Relaxed structures: Fdd2 Y3Ge5(010) on Cmcm ZrSi2(001)

2 cells of Y3Ge5(010) on 3 of ZrSi2(001), with [101] along [1-10]; the film is strained by +4.0% and +0.0% in the plane and −1.0% along its normal. The learned potential PET-MAD placed the film on the substrate, for up to three pairs of terminations. DFT then relaxed up to 6 Å on each side of the interface, with the rest of the substrate held and the rest of the film rigid, and the same atoms of each slab alone.

The interface (30 Ge, 42 Si, 18 Y and 21 Zr atoms), relaxed in r2SCAN+rVV10:
111
Lattice="-1.841 7.4057 0 -11.0461 0 0 0 0 38.4" pbc="T T F"
Si -11.042 6.881 6.998
Si -7.36 6.881 6.998
Si -3.678 6.881 6.998
Zr -11.045 1.543 7.239
Zr -7.363 1.543 7.239
Zr -3.681 1.543 7.239
Si -9.201 3.62 7.307
Si -5.52 3.62 7.307
Si -1.838 3.62 7.307
Zr -9.204 5.863 8.918
Zr -5.522 5.863 8.918
Zr -1.84 5.863 8.918
Si -9.204 0.728 8.994
Si -5.522 0.728 8.994
Si -1.84 0.728 8.994
Si -11.044 3.703 8.952
Si -7.362 3.703 8.952
Si -3.68 3.703 8.952
Zr -11.046 1.568 10.834
Zr -7.364 1.568 10.834
Zr -3.682 1.568 10.834
Si -11.046 6.602 10.81
Si -7.364 6.602 10.81
Si -3.682 6.602 10.81
Si -9.202 3.712 10.851
Si -5.52 3.712 10.851
Si -1.838 3.712 10.851
Si -9.205 0.77 12.646
Si -5.523 0.77 12.646
Si -1.841 0.77 12.646
Si -11.046 3.704 12.646
Si -7.364 3.704 12.646
Si -3.682 3.704 12.646
Zr -9.205 5.84 12.646
Zr -5.523 5.84 12.646
Zr -1.841 5.84 12.646
Zr -11.039 1.54 14.488
Zr -7.354 1.556 14.473
Zr -3.693 1.566 14.488
Si -9.196 3.686 14.47
Si -5.524 3.715 14.519
Si -1.853 3.698 14.489
Si -11.031 6.632 14.467
Si -3.698 6.626 14.502
Si -7.357 6.683 14.505
Si -11.036 3.721 16.234
Si -1.888 0.754 16.315
Zr -9.208 5.854 16.271
Zr -1.813 5.855 16.331
Si -9.1 0.645 16.37
Si -5.575 0.843 16.367
Si -7.319 3.688 16.41
Si -3.696 3.712 16.407
Zr -5.555 5.887 16.395
Zr -10.992 1.478 17.913
Si -9.216 3.645 17.94
Zr -3.668 1.606 18.128
Si -1.752 3.655 18.056
Si -5.55 3.75 18.23
Si -3.607 6.674 18.214
Si -7.554 6.816 18.191
Si -10.991 6.662 18.337
Zr -7.427 1.597 18.378
Ge -7.901 4.327 19.949
Ge -1.475 0.76 20.116
Y -5.83 6.414 20.195
Y -10.72 3.383 20.366
Ge -2.599 3.473 20.373
Ge -6.852 0.089 20.898
Y -5.327 3.129 21.208
Y -11.624 7.152 21.26
Ge -8.132 2.276 21.416
Ge -3.262 5.829 21.441
Ge -4.96 0.497 22.713
Y -2.111 1.604 22.777
Y -8.469 5.194 22.768
Ge -11.473 4.367 22.861
Ge -5.452 5.684 23.102
Ge -10.179 2.067 23.167
Ge -4.627 2.746 24.131
Y -7.424 1.493 24.243
Ge -11.064 6.46 24.185
Y -2.815 5.236 24.367
Ge -0.895 0.675 25.366
Ge -7.339 4.378 25.366
Y -10.692 3.483 25.634
Y -6.089 7.186 25.634
Ge -2.678 2.448 25.732
Ge -9.122 6.15 25.732
Ge -8.175 2.447 27.035
Ge -3.572 6.15 27.035
Y -5.155 3.473 27.106
Y -11.599 7.176 27.106
Ge -6.4 0.671 27.421
Ge -1.797 4.374 27.421
Y -1.963 1.487 28.465
Ge -10.247 2.673 28.468
Y -8.407 5.19 28.465
Ge -5.644 6.376 28.468
Ge -4.582 2.244 29.762
Ge -11.026 5.947 29.762
Y -7.555 1.611 29.951
Y -2.952 5.313 29.951
Ge -10.387 0.682 30.145
Ge -5.784 4.385 30.145
Y -10.744 3.436 31.184
Y -6.141 7.138 31.184
Ge -2.58 2.661 31.335
Ge -9.024 6.364 31.335
Ge -1.442 0.52 31.475
Ge -7.886 4.223 31.475

The strained slab of Fdd2 Y3Ge5(010) alone (30 Ge and 18 Y atoms), relaxed in r2SCAN+rVV10:
48
Lattice="-1.841 7.4057 0 -11.0461 0 0 0 0 25.6" pbc="T T F"
Ge -1.389 0.69 7.016
Ge -7.833 4.393 7.017
Y -10.589 3.106 7.252
Y -5.987 6.809 7.251
Ge -6.746 0.335 8.128
Ge -2.143 4.037 8.129
Ge -8.077 2.386 8.462
Y -5.228 3.363 8.458
Ge -3.474 6.088 8.461
Y -11.672 7.065 8.458
Ge -4.851 0.549 9.87
Y -1.991 1.549 9.856
Ge -11.294 4.253 9.87
Y -8.435 5.252 9.856
Ge -10.087 1.999 10.259
Ge -5.485 5.701 10.26
Ge -4.636 2.742 11.262
Ge -11.081 6.446 11.262
Y -7.369 1.478 11.359
Y -2.767 5.18 11.359
Ge -0.855 0.646 12.455
Ge -7.298 4.349 12.455
Y -10.651 3.455 12.723
Y -6.049 7.158 12.723
Ge -2.638 2.419 12.821
Ge -9.081 6.122 12.821
Ge -8.134 2.419 14.124
Ge -3.532 6.122 14.124
Y -5.115 3.445 14.194
Y -11.559 7.148 14.194
Ge -6.359 0.643 14.51
Ge -1.757 4.346 14.51
Y -1.923 1.459 15.554
Ge -10.207 2.645 15.557
Y -8.366 5.162 15.554
Ge -5.604 6.348 15.557
Ge -4.542 2.216 16.85
Ge -10.985 5.919 16.85
Y -7.514 1.582 17.04
Y -2.912 5.285 17.04
Ge -10.347 0.654 17.233
Ge -5.744 4.357 17.233
Y -10.704 3.407 18.273
Y -6.101 7.11 18.273
Ge -2.54 2.633 18.424
Ge -8.983 6.336 18.424
Ge -1.402 0.492 18.563
Ge -7.845 4.195 18.563

The interface (30 Ge, 42 Si, 18 Y and 21 Zr atoms), relaxed in r2SCAN+rVV10:
111
Lattice="-1.841 7.4057 0 -11.0461 0 0 0 0 38.4" pbc="T T F"
Si -11.042 6.881 6.944
Si -7.36 6.881 6.944
Si -3.678 6.881 6.944
Zr -11.045 1.543 7.186
Zr -7.363 1.543 7.186
Zr -3.681 1.543 7.186
Si -9.201 3.62 7.253
Si -5.52 3.62 7.253
Si -1.838 3.62 7.253
Si -9.204 0.728 8.94
Si -5.522 0.728 8.94
Si -1.84 0.728 8.94
Si -11.044 3.703 8.899
Si -7.362 3.703 8.899
Si -3.68 3.703 8.899
Zr -9.204 5.863 8.865
Zr -5.522 5.863 8.865
Zr -1.84 5.863 8.865
Zr -11.046 1.568 10.78
Zr -7.364 1.568 10.78
Zr -3.682 1.568 10.78
Si -9.202 3.712 10.798
Si -5.52 3.712 10.798
Si -1.838 3.712 10.798
Si -11.046 6.602 10.756
Si -7.364 6.602 10.756
Si -3.682 6.602 10.756
Si -9.205 0.77 12.592
Si -5.523 0.77 12.592
Si -1.841 0.77 12.592
Si -11.046 3.704 12.592
Si -7.364 3.704 12.592
Si -3.682 3.704 12.592
Zr -9.205 5.84 12.592
Zr -5.523 5.84 12.592
Zr -1.841 5.84 12.592
Zr -7.341 1.545 14.433
Zr -11.052 1.565 14.419
Zr -3.693 1.558 14.405
Si -9.192 3.707 14.438
Si -5.543 3.702 14.438
Si -1.854 3.701 14.412
Si -11.029 6.604 14.416
Si -3.708 6.63 14.443
Si -7.35 6.635 14.456
Si -9.213 0.67 16.225
Si -1.899 0.777 16.247
Si -11.033 3.758 16.232
Zr -1.848 5.876 16.246
Si -5.451 0.713 16.294
Si -7.368 3.687 16.338
Si -3.671 3.687 16.263
Zr -9.198 5.862 16.332
Zr -5.522 5.835 16.383
Zr -7.323 1.432 17.929
Zr -11.063 1.588 17.855
Si -1.844 3.57 17.874
Si -5.511 3.575 17.98
Si -9.203 3.651 18.078
Zr -3.653 1.539 18.198
Si -3.612 6.811 18.179
Si -7.373 6.77 18.342
Si -10.986 6.869 18.325
Ge -1.804 5.533 19.204
Ge -6.679 2.891 20.137
Ge -8.243 4.854 20.127
Y -5.155 5.552 20.129
Ge -1.318 0.926 20.2
Y -9.472 1.87 20.482
Y -6.34 0.118 21.447
Y -1.757 3.665 21.388
Ge -4.582 2.824 21.494
Ge -11.176 6.494 21.511
Ge -3.343 0.629 21.716
Ge -9.94 4.356 21.964
Ge -4.349 4.913 22.928
Y -7.19 3.684 23.049
Y -2.558 7.367 23.028
Ge -8.836 1.06 23.118
Ge -11.527 2.882 23.991
Ge -6.953 6.537 24.029
Y -3.862 1.944 24.364
Ge -6.83 0.934 24.523
Ge -2.305 4.615 24.457
Y -10.305 5.692 24.467
Ge -1.398 0.928 25.802
Ge -7.841 4.631 25.802
Y -9.41 1.959 25.894
Y -4.808 5.662 25.894
Ge -6.063 2.851 26.162
Ge -12.507 6.554 26.162
Ge -3.425 1.25 27.315
Y -1.546 3.685 27.256
Ge -9.869 4.953 27.315
Y -7.989 7.388 27.256
Ge -8.844 0.553 28.39
Ge -4.242 4.256 28.39
Y -0.783 0.05 28.713
Ge -10.105 2.773 28.742
Y -7.227 3.753 28.713
Ge -5.503 6.475 28.742
Ge -6.831 0.953 30.097
Y -3.98 1.879 30.11
Ge -2.228 4.655 30.097
Y -10.423 5.582 30.11
Ge -0.974 2.546 30.493
Ge -7.417 6.249 30.493
Y -9.379 1.612 31.342
Y -4.776 5.315 31.342
Ge -6.652 2.947 31.584
Ge -2.05 6.649 31.584

The strained slab of Fdd2 Y3Ge5(010) alone (30 Ge and 18 Y atoms), relaxed in r2SCAN+rVV10:
48
Lattice="-1.841 7.4057 0 -11.0461 0 0 0 0 25.6" pbc="T T F"
Ge -6.624 2.672 7.038
Ge -2.024 6.372 7.041
Ge -1.322 1.125 7.167
Ge -7.767 4.826 7.168
Y -9.48 1.906 7.278
Y -4.879 5.606 7.278
Ge -4.52 2.842 8.316
Ge -10.963 6.544 8.313
Y -6.27 0.07 8.549
Y -1.667 3.773 8.549
Ge -3.317 0.699 8.743
Ge -9.763 4.402 8.746
Ge -8.969 1.125 10.01
Y -7.151 3.654 10.002
Ge -4.367 4.828 10.01
Y -2.548 7.357 10.002
Ge -11.592 2.827 11.102
Ge -6.99 6.529 11.102
Ge -6.904 0.921 11.441
Y -3.892 1.945 11.371
Ge -2.302 4.624 11.442
Y -10.336 5.648 11.372
Ge -1.409 0.911 12.781
Ge -7.853 4.614 12.781
Y -9.422 1.942 12.873
Y -4.819 5.645 12.873
Ge -6.075 2.834 13.141
Ge -12.518 6.537 13.141
Y -1.557 3.669 14.235
Y -8.001 7.372 14.235
Ge -3.437 1.233 14.294
Ge -9.88 4.936 14.294
Ge -8.856 0.537 15.369
Ge -4.253 4.239 15.369
Y -0.795 0.033 15.692
Ge -10.117 2.756 15.721
Y -7.238 3.736 15.692
Ge -5.514 6.459 15.721
Ge -6.843 0.936 17.076
Y -3.991 1.862 17.089
Ge -2.24 4.639 17.076
Y -10.435 5.565 17.089
Ge -0.985 2.53 17.472
Ge -7.429 6.232 17.472
Y -9.391 1.595 18.32
Y -4.788 5.298 18.32
Ge -6.664 2.93 18.562
Ge -2.061 6.633 18.562
